Relaxed structures from a DFT study of Ni(cyclo[CCHCHCHCH]) adsorbed on Ni/Si-terminated NiSi(111)

They can include metastable forms and reference structures, such as a clean host or a free molecule. Learned potentials proposed many of the starting structures, and made any amorphous part.

A slab (C5H4Ni43Si48), relaxed in rev-vdW-DF2 with the first 51 atoms held:
100
Lattice="12.2077 0 0 -3.6401 9.4845 0 0 0 25" pbc="T T F"
Si 10.925 0.632 6
Si 5.643 3.794 6
Si 0.36 6.955 6
Ni 10.224 2.833 6.214
Ni 4.942 5.995 6.214
Ni -0.341 9.156 6.214
Si 5.426 0.475 6.349
Si 0.144 3.637 6.349
Si 7.069 6.798 6.349
Si 1.746 1.488 6.425
Si 8.671 4.65 6.425
Si 3.389 7.811 6.425
Ni 3.874 2.291 6.56
Ni -1.409 5.453 6.56
Ni 5.516 8.614 6.56
Si 8.455 1.331 6.774
Si 3.172 4.492 6.774
Si -2.11 7.654 6.774
Ni 6.365 2.25 7.511
Ni 1.083 5.412 7.511
Ni 8.008 8.573 7.511
Ni -0.119 1.743 7.78
Ni 6.806 4.905 7.78
Ni 1.523 8.066 7.78
Si 9.998 2.662 8.517
Si 4.716 5.824 8.517
Si -0.567 8.985 8.517
Ni 2.372 1.702 8.731
Ni 9.297 4.863 8.731
Ni 4.015 8.025 8.731
Si 6.102 0.357 8.942
Si 4.499 2.505 8.866
Si 0.82 3.518 8.942
Si -0.783 5.667 8.866
Si 7.745 6.68 8.942
Si 6.142 8.828 8.866
Ni 8.229 1.16 9.077
Ni 2.947 4.321 9.077
Ni -2.336 7.483 9.077
Si 0.603 0.2 9.291
Si 7.528 3.361 9.291
Si 2.246 6.522 9.291
Ni 10.721 1.119 10.028
Ni 5.438 4.28 10.028
Ni 0.156 7.441 10.028
Ni 4.236 0.612 10.296
Ni -1.046 3.773 10.296
Ni 5.879 6.934 10.296
Si 2.147 1.531 11.033
Si 9.072 4.692 11.033
Si 3.789 7.854 11.033
Ni 6.73 0.571 11.226
Ni 8.362 6.871 11.249
Ni 1.424 3.73 11.272
Si 8.865 1.357 11.404
Si 3.574 4.505 11.415
Si -1.719 7.668 11.417
Si 5.181 2.371 11.486
Si -0.132 5.54 11.475
Si 6.811 8.692 11.474
Ni 0.379 0.009 11.575
Ni 7.321 3.183 11.586
Ni 2.016 6.332 11.58
Si -0.303 2.217 11.768
Si 6.595 5.386 11.8
Si 1.336 8.554 11.782
Ni 4.49 6.299 12.542
Ni -0.781 9.47 12.532
Ni 9.811 3.126 12.567
Ni 4.919 8.932 12.823
Ni 3.3 2.607 12.851
Ni -2.021 5.739 12.894
Si 6.556 0.289 13.619
Si 8.14 6.695 13.644
Ni 5.728 2.526 13.721
Si 1.278 3.405 13.67
Ni 0.462 5.657 13.671
Ni 7.346 8.857 13.719
Ni -0.498 1.833 13.948
Si 7.861 3.187 13.931
Si 2.588 6.353 13.935
Si -1.015 7.566 13.937
Si -2.707 9.478 13.942
Si 9.487 1.226 13.962
Si 4.212 4.392 14.039
Ni 6.382 5.07 14.005
Ni 1.175 8.183 13.971
Si 4.201 0.903 14.25
Si 5.765 7.284 14.272
Si -1.026 4.07 14.36
Ni 8.687 5.008 15.058
C 10.384 4.382 16.034
H -1.467 6.601 16.265
H 9.164 2.523 16.415
C 9.271 3.6 16.52
C -2.107 5.742 16.458
C 8.857 5.786 17.136
C 8.332 4.464 17.163
H 8.379 6.677 17.536
H 7.381 4.16 17.593

A slab (C5H4Ni43Si48), relaxed in rev-vdW-DF2 with the first 51 atoms held:
100
Lattice="12.2077 0 0 -3.6401 9.4845 0 0 0 25" pbc="T T F"
Si 10.925 0.632 6
Si 5.643 3.794 6
Si 0.36 6.955 6
Ni 10.224 2.833 6.214
Ni 4.942 5.995 6.214
Ni -0.341 9.156 6.214
Si 5.426 0.475 6.349
Si 0.144 3.637 6.349
Si 7.069 6.798 6.349
Si 1.746 1.488 6.425
Si 8.671 4.65 6.425
Si 3.389 7.811 6.425
Ni 3.874 2.291 6.56
Ni -1.409 5.453 6.56
Ni 5.516 8.614 6.56
Si 8.455 1.331 6.774
Si 3.172 4.492 6.774
Si -2.11 7.654 6.774
Ni 6.365 2.25 7.511
Ni 1.083 5.412 7.511
Ni 8.008 8.573 7.511
Ni -0.119 1.743 7.78
Ni 6.806 4.905 7.78
Ni 1.523 8.066 7.78
Si 9.998 2.662 8.517
Si 4.716 5.824 8.517
Si -0.567 8.985 8.517
Ni 2.372 1.702 8.731
Ni 9.297 4.863 8.731
Ni 4.015 8.025 8.731
Si 6.102 0.357 8.942
Si 4.499 2.505 8.866
Si 0.82 3.518 8.942
Si -0.783 5.667 8.866
Si 7.745 6.68 8.942
Si 6.142 8.828 8.866
Ni 8.229 1.16 9.077
Ni 2.947 4.321 9.077
Ni -2.336 7.483 9.077
Si 0.603 0.2 9.291
Si 7.528 3.361 9.291
Si 2.246 6.522 9.291
Ni 10.721 1.119 10.028
Ni 5.438 4.28 10.028
Ni 0.156 7.441 10.028
Ni 4.236 0.612 10.296
Ni -1.046 3.773 10.296
Ni 5.879 6.934 10.296
Si 2.147 1.531 11.033
Si 9.072 4.692 11.033
Si 3.789 7.854 11.033
Ni 6.725 0.558 11.234
Ni 1.449 3.727 11.22
Ni 8.345 6.886 11.257
Si 8.869 1.358 11.411
Si 5.169 2.371 11.443
Si 3.586 4.547 11.434
Si -1.71 7.667 11.412
Si 6.817 8.712 11.446
Ni 7.319 3.154 11.548
Si -0.114 5.528 11.495
Ni 0.393 0.017 11.567
Ni 2.034 6.336 11.598
Si -0.309 2.237 11.799
Si 6.59 5.375 11.801
Si 1.308 8.552 11.789
Ni 9.773 3.162 12.543
Ni -0.805 9.465 12.546
Ni 4.45 6.323 12.699
Ni 3.275 2.575 12.832
Ni 4.937 8.965 12.827
Ni -2.017 5.786 12.861
Si 6.538 0.218 13.615
Ni 5.783 2.48 13.641
Si 1.274 3.493 13.628
Si 8.162 6.652 13.645
Ni 7.418 8.932 13.635
Ni 0.404 5.716 13.732
Si 0.961 0.135 13.943
Si 7.877 3.269 13.917
Si 4.27 4.204 13.946
Si 9.507 1.263 14.005
Ni -0.5 1.91 13.993
Ni 6.415 5.071 14.006
Si 2.478 6.514 13.99
Si -1.132 7.581 14.034
Ni 1.044 8.244 13.98
Si 4.199 0.95 14.259
Si -1.098 4.093 14.27
Si 5.884 7.452 14.315
Ni 4.155 5.88 15.329
C 5.435 7.281 16.131
H 3.514 8.454 16.26
C 4.086 7.574 16.549
H 6.709 5.471 16.627
C 5.757 5.991 16.725
C 3.592 6.491 17.342
C 4.62 5.513 17.444
H 2.606 6.434 17.799
H 4.557 4.573 17.987

A slab (C5H4Ni43Si48), relaxed in rev-vdW-DF2 with the first 51 atoms held:
100
Lattice="12.2077 0 0 -3.6401 9.4845 0 0 0 25" pbc="T T F"
Si 10.925 0.632 6
Si 5.643 3.794 6
Si 0.36 6.955 6
Ni 10.224 2.833 6.214
Ni 4.942 5.995 6.214
Ni -0.341 9.156 6.214
Si 5.426 0.475 6.349
Si 0.144 3.637 6.349
Si 7.069 6.798 6.349
Si 1.746 1.488 6.425
Si 8.671 4.65 6.425
Si 3.389 7.811 6.425
Ni 3.874 2.291 6.56
Ni -1.409 5.453 6.56
Ni 5.516 8.614 6.56
Si 8.455 1.331 6.774
Si 3.172 4.492 6.774
Si -2.11 7.654 6.774
Ni 6.365 2.25 7.511
Ni 1.083 5.412 7.511
Ni 8.008 8.573 7.511
Ni -0.119 1.743 7.78
Ni 6.806 4.905 7.78
Ni 1.523 8.066 7.78
Si 9.998 2.662 8.517
Si 4.716 5.824 8.517
Si -0.567 8.985 8.517
Ni 2.372 1.702 8.731
Ni 9.297 4.863 8.731
Ni 4.015 8.025 8.731
Si 6.102 0.357 8.942
Si 4.499 2.505 8.866
Si 0.82 3.518 8.942
Si -0.783 5.667 8.866
Si 7.745 6.68 8.942
Si 6.142 8.828 8.866
Ni 8.229 1.16 9.077
Ni 2.947 4.321 9.077
Ni -2.336 7.483 9.077
Si 0.603 0.2 9.291
Si 7.528 3.361 9.291
Si 2.246 6.522 9.291
Ni 10.721 1.119 10.028
Ni 5.438 4.28 10.028
Ni 0.156 7.441 10.028
Ni 4.236 0.612 10.296
Ni -1.046 3.773 10.296
Ni 5.879 6.934 10.296
Si 2.147 1.531 11.033
Si 9.072 4.692 11.033
Si 3.789 7.854 11.033
Ni 6.723 0.559 11.242
Ni 1.44 3.728 11.178
Ni 8.375 6.879 11.244
Si 8.86 1.374 11.398
Si 3.58 4.513 11.399
Si -1.698 7.686 11.446
Si 5.187 2.369 11.484
Si -0.122 5.554 11.46
Si 6.815 8.69 11.462
Ni 0.392 0.005 11.585
Ni 7.319 3.177 11.594
Ni 2.014 6.34 11.58
Si -0.328 2.222 11.794
Si 6.603 5.39 11.796
Si 1.3 8.561 11.804
Ni 4.482 6.299 12.539
Ni 2.814 0.014 12.624
Ni 9.764 3.151 12.63
Ni 3.308 2.621 12.789
Ni 4.92 8.92 12.837
Ni -1.988 5.768 12.879
Si 1.315 3.588 13.474
Si 6.5 0.293 13.632
Si 8.188 6.582 13.639
Ni 5.714 2.511 13.723
Ni 0.452 5.721 13.7
Ni 7.361 8.809 13.687
Si 9.494 1.193 13.925
Si 2.59 6.407 13.942
Ni -0.524 1.836 13.997
Si 7.844 3.216 13.962
Si 4.207 4.401 14.033
Ni 6.412 5.023 13.988
Si -1.057 7.543 14.05
Ni 1.132 8.219 13.992
Si -2.724 9.399 14.056
Si 5.822 7.223 14.243
Si -1.035 4.111 14.289
Si 4.107 0.981 14.421
Ni 1.95 1.806 14.756
C -0.561 3.033 15.772
C 0.861 2.849 16.223
H 1.555 3.7 16.253
H 9.797 2.041 16.537
C 10.882 2.141 16.579
C 0.832 1.879 17.278
C -0.481 1.446 17.472
H 1.704 1.571 17.852
H 11.402 0.684 18.177

A slab (C5H4Ni43Si48), relaxed in rev-vdW-DF2 with the first 51 atoms held:
100
Lattice="12.2077 0 0 -3.6401 9.4845 0 0 0 25" pbc="T T F"
Si 10.925 0.632 6
Si 5.643 3.794 6
Si 0.36 6.955 6
Ni 10.224 2.833 6.214
Ni 4.942 5.995 6.214
Ni -0.341 9.156 6.214
Si 5.426 0.475 6.349
Si 0.144 3.637 6.349
Si 7.069 6.798 6.349
Si 1.746 1.488 6.425
Si 8.671 4.65 6.425
Si 3.389 7.811 6.425
Ni 3.874 2.291 6.56
Ni -1.409 5.453 6.56
Ni 5.516 8.614 6.56
Si 8.455 1.331 6.774
Si 3.172 4.492 6.774
Si -2.11 7.654 6.774
Ni 6.365 2.25 7.511
Ni 1.083 5.412 7.511
Ni 8.008 8.573 7.511
Ni -0.119 1.743 7.78
Ni 6.806 4.905 7.78
Ni 1.523 8.066 7.78
Si 9.998 2.662 8.517
Si 4.716 5.824 8.517
Si -0.567 8.985 8.517
Ni 2.372 1.702 8.731
Ni 9.297 4.863 8.731
Ni 4.015 8.025 8.731
Si 6.102 0.357 8.942
Si 4.499 2.505 8.866
Si 0.82 3.518 8.942
Si -0.783 5.667 8.866
Si 7.745 6.68 8.942
Si 6.142 8.828 8.866
Ni 8.229 1.16 9.077
Ni 2.947 4.321 9.077
Ni -2.336 7.483 9.077
Si 0.603 0.2 9.291
Si 7.528 3.361 9.291
Si 2.246 6.522 9.291
Ni 10.721 1.119 10.028
Ni 5.438 4.28 10.028
Ni 0.156 7.441 10.028
Ni 4.236 0.612 10.296
Ni -1.046 3.773 10.296
Ni 5.879 6.934 10.296
Si 2.147 1.531 11.033
Si 9.072 4.692 11.033
Si 3.789 7.854 11.033
Ni 8.384 6.889 11.203
Ni 6.685 0.568 11.299
Ni 1.429 3.718 11.27
Si 8.847 1.32 11.414
Si 5.163 2.392 11.416
Si 3.565 4.526 11.4
Si -1.684 7.693 11.434
Si -0.121 5.534 11.495
Si 6.809 8.684 11.507
Ni 7.327 3.175 11.565
Ni 2.017 6.317 11.572
Ni -3.26 9.48 11.556
Si -0.32 2.208 11.783
Si 6.633 5.4 11.768
Si 1.299 8.529 11.8
Ni 9.772 3.125 12.513
Ni 2.826 0.002 12.65
Ni 4.471 6.301 12.6
Ni 3.308 2.618 12.815
Ni -2.012 5.78 12.843
Ni 4.908 8.918 12.868
Ni 5.807 2.445 13.562
Si 8.201 6.675 13.599
Si 6.503 0.213 13.695
Si 1.205 3.445 13.671
Ni 0.442 5.708 13.718
Ni 7.327 8.864 13.744
Si 0.875 0.097 13.893
Si 7.891 3.177 13.94
Si 4.384 4.351 13.905
Si 2.568 6.509 13.91
Si 9.461 1.237 14.027
Ni -0.564 1.882 13.963
Ni 6.518 5.027 13.953
Si -1.122 7.553 14.039
Ni 1.064 8.216 14.003
Si -1.14 4.09 14.221
Si 4.165 0.997 14.348
Si 5.838 7.216 14.297
Ni 2.818 3.525 15.227
C 3.612 1.716 16.008
H 1.407 1.238 16.19
C 2.24 1.891 16.439
H 5.386 3.041 16.426
C 4.327 2.839 16.568
C 2.124 3.078 17.217
C 3.416 3.677 17.283
H 1.21 3.459 17.665
H 3.674 4.6 17.799

A slab (C5H4Ni43Si48), relaxed in rev-vdW-DF2 with the first 51 atoms held:
100
Lattice="12.2077 0 0 -3.6401 9.4845 0 0 0 25" pbc="T T F"
Si 10.925 0.632 6
Si 5.643 3.794 6
Si 0.36 6.955 6
Ni 10.224 2.833 6.214
Ni 4.942 5.995 6.214
Ni -0.341 9.156 6.214
Si 5.426 0.475 6.349
Si 0.144 3.637 6.349
Si 7.069 6.798 6.349
Si 1.746 1.488 6.425
Si 8.671 4.65 6.425
Si 3.389 7.811 6.425
Ni 3.874 2.291 6.56
Ni -1.409 5.453 6.56
Ni 5.516 8.614 6.56
Si 8.455 1.331 6.774
Si 3.172 4.492 6.774
Si -2.11 7.654 6.774
Ni 6.365 2.25 7.511
Ni 1.083 5.412 7.511
Ni 8.008 8.573 7.511
Ni -0.119 1.743 7.78
Ni 6.806 4.905 7.78
Ni 1.523 8.066 7.78
Si 9.998 2.662 8.517
Si 4.716 5.824 8.517
Si -0.567 8.985 8.517
Ni 2.372 1.702 8.731
Ni 9.297 4.863 8.731
Ni 4.015 8.025 8.731
Si 6.102 0.357 8.942
Si 4.499 2.505 8.866
Si 0.82 3.518 8.942
Si -0.783 5.667 8.866
Si 7.745 6.68 8.942
Si 6.142 8.828 8.866
Ni 8.229 1.16 9.077
Ni 2.947 4.321 9.077
Ni -2.336 7.483 9.077
Si 0.603 0.2 9.291
Si 7.528 3.361 9.291
Si 2.246 6.522 9.291
Ni 10.721 1.119 10.028
Ni 5.438 4.28 10.028
Ni 0.156 7.441 10.028
Ni 4.236 0.612 10.296
Ni -1.046 3.773 10.296
Ni 5.879 6.934 10.296
Si 2.147 1.531 11.033
Si 9.072 4.692 11.033
Si 3.789 7.854 11.033
Ni 1.448 3.722 11.198
Ni 8.374 6.892 11.223
Ni 6.704 0.567 11.286
Si 8.861 1.335 11.417
Si 5.175 2.395 11.389
Si 3.575 4.531 11.435
Si -1.692 7.71 11.43
Si -0.124 5.541 11.491
Si 6.831 8.69 11.502
Ni 0.398 0.034 11.612
Ni 7.334 3.179 11.554
Ni 2.02 6.325 11.553
Si -0.334 2.225 11.783
Si 6.601 5.396 11.805
Si 1.308 8.53 11.796
Ni 9.784 3.149 12.532
Ni 2.841 0.02 12.621
Ni 4.422 6.27 12.693
Ni 3.303 2.62 12.765
Ni -2.012 5.804 12.852
Ni 4.937 8.923 12.855
Ni 5.843 2.486 13.52
Si 1.16 3.587 13.495
Si 8.175 6.615 13.609
Si 6.543 0.222 13.661
Ni 0.4 5.756 13.744
Ni 7.368 8.879 13.744
Si 7.911 3.261 13.925
Si 2.506 6.529 13.902
Si 0.925 0.118 14.035
Si 9.476 1.25 14.03
Ni -0.566 1.95 13.986
Ni 6.421 5.021 13.997
Si -1.13 7.61 14.033
Ni 1.059 8.275 14.003
Si 4.326 4.148 14.214
Si 4.245 1.055 14.281
Si -1.177 4.143 14.302
Si 5.861 7.242 14.272
Ni 1.882 2.018 14.93
C 3.476 3.279 15.715
C 3.98 1.877 16.071
C 2.245 3.486 16.388
H 1.668 4.41 16.376
H 4.947 1.84 16.607
C 2.804 1.278 16.771
C 1.834 2.257 17.021
H 2.763 0.245 17.117
H 0.901 2.111 17.564
